Relaxed structures: Zr5S8

In Zr5S8, every S atom was replaced by O or Se. Each began in the structure of Zr5S8, and the atoms and the lattice relaxed within its symmetry.

Zr5S8 (R-3m), relaxed in PBEsol (VASP):
{"group": "R-3m", "cell": {"a": 7.161, "c": 17.78}, "sites": [["S", "6c", 0, 0, 0.2493], ["S", "18h", 0.0068, 0.5034, 0.2535], ["Zr", "3a", 0, 0, 0], ["Zr", "3b", 0, 0, 0.5], ["Zr", "9d", 0, 0.5, 0.5]]}

Zr5S8 (R-3m), relaxed in vdW-DF3-opt2 (Quantum ESPRESSO):
{"group": "R-3m", "cell": {"a": 7.212, "c": 17.817}, "sites": [["S", "6c", 0, 0, 0.2495], ["S", "18h", 0.0068, 0.5034, 0.2535], ["Zr", "3a", 0, 0, 0], ["Zr", "3b", 0, 0, 0.5], ["Zr", "9d", 0, 0.5, 0.5]]}

Zr5O8 (R-3m), relaxed in PBEsol (VASP):
{"group": "R-3m", "cell": {"a": 6.448, "c": 14.216}, "sites": [["O", "6c", 0, 0, 0.2357], ["O", "18h", 0.0033, 0.5017, 0.2458], ["Zr", "3a", 0, 0, 0], ["Zr", "3b", 0, 0, 0.5], ["Zr", "9d", 0, 0.5, 0.5]]}

Zr5O8 (R-3m), relaxed in vdW-DF3-opt2 (Quantum ESPRESSO):
{"group": "R-3m", "cell": {"a": 6.491, "c": 14.174}, "sites": [["O", "6c", 0, 0, 0.2363], ["O", "18h", 0.0043, 0.5022, 0.2458], ["Zr", "3a", 0, 0, 0], ["Zr", "3b", 0, 0, 0.5], ["Zr", "9d", 0, 0.5, 0.5]]}

Zr5Se8 (R-3m), relaxed in r2SCAN (VASP):
{"group": "R-3m", "cell": {"a": 7.558, "c": 18.896}, "sites": [["Se", "6c", 0, 0, 0.2492], ["Se", "18h", 0.0066, 0.5033, 0.2534], ["Zr", "3a", 0, 0, 0], ["Zr", "3b", 0, 0, 0.5], ["Zr", "9d", 0, 0.5, 0.5]]}

Zr5Se8 (R-3m), relaxed in PBEsol (VASP):
{"group": "R-3m", "cell": {"a": 7.424, "c": 18.701}, "sites": [["Se", "6c", 0, 0, 0.2516], ["Se", "18h", 0.0102, 0.5051, 0.255], ["Zr", "3a", 0, 0, 0], ["Zr", "3b", 0, 0, 0.5], ["Zr", "9d", 0, 0.5, 0.5]]}

Zr5Se8 (R-3m), relaxed in vdW-DF3-opt2 (Quantum ESPRESSO):
{"group": "R-3m", "cell": {"a": 7.481, "c": 18.771}, "sites": [["Se", "6c", 0, 0, 0.2515], ["Se", "18h", 0.0099, 0.505, 0.2549], ["Zr", "3a", 0, 0, 0], ["Zr", "3b", 0, 0, 0.5], ["Zr", "9d", 0, 0.5, 0.5]]}

Zr5Se8 (R-3m), held on the lattice of Zr5S8, relaxed in r2SCAN (VASP):
{"group": "R-3m", "cell": {"a": 7.279, "c": 17.96}, "sites": [["Se", "6c", 0, 0, 0.2559], ["Se", "18h", 0.0149, 0.5074, 0.2574], ["Zr", "3a", 0, 0, 0], ["Zr", "3b", 0, 0, 0.5], ["Zr", "9d", 0, 0.5, 0.5]]}

Zr5Se8 (R-3m), held on the lattice of Zr5S8, relaxed in PBEsol (VASP):
{"group": "R-3m", "cell": {"a": 7.161, "c": 17.78}, "sites": [["Se", "6c", 0, 0, 0.2584], ["Se", "18h", 0.0185, 0.5092, 0.2591], ["Zr", "3a", 0, 0, 0], ["Zr", "3b", 0, 0, 0.5], ["Zr", "9d", 0, 0.5, 0.5]]}

Zr5Se8 (R-3m), held on the lattice of Zr5S8, relaxed in vdW-DF3-opt2 (Quantum ESPRESSO):
{"group": "R-3m", "cell": {"a": 7.212, "c": 17.819}, "sites": [["Se", "6c", 0, 0, 0.2581], ["Se", "18h", 0.018, 0.509, 0.2589], ["Zr", "3a", 0, 0, 0], ["Zr", "3b", 0, 0, 0.5], ["Zr", "9d", 0, 0.5, 0.5]]}
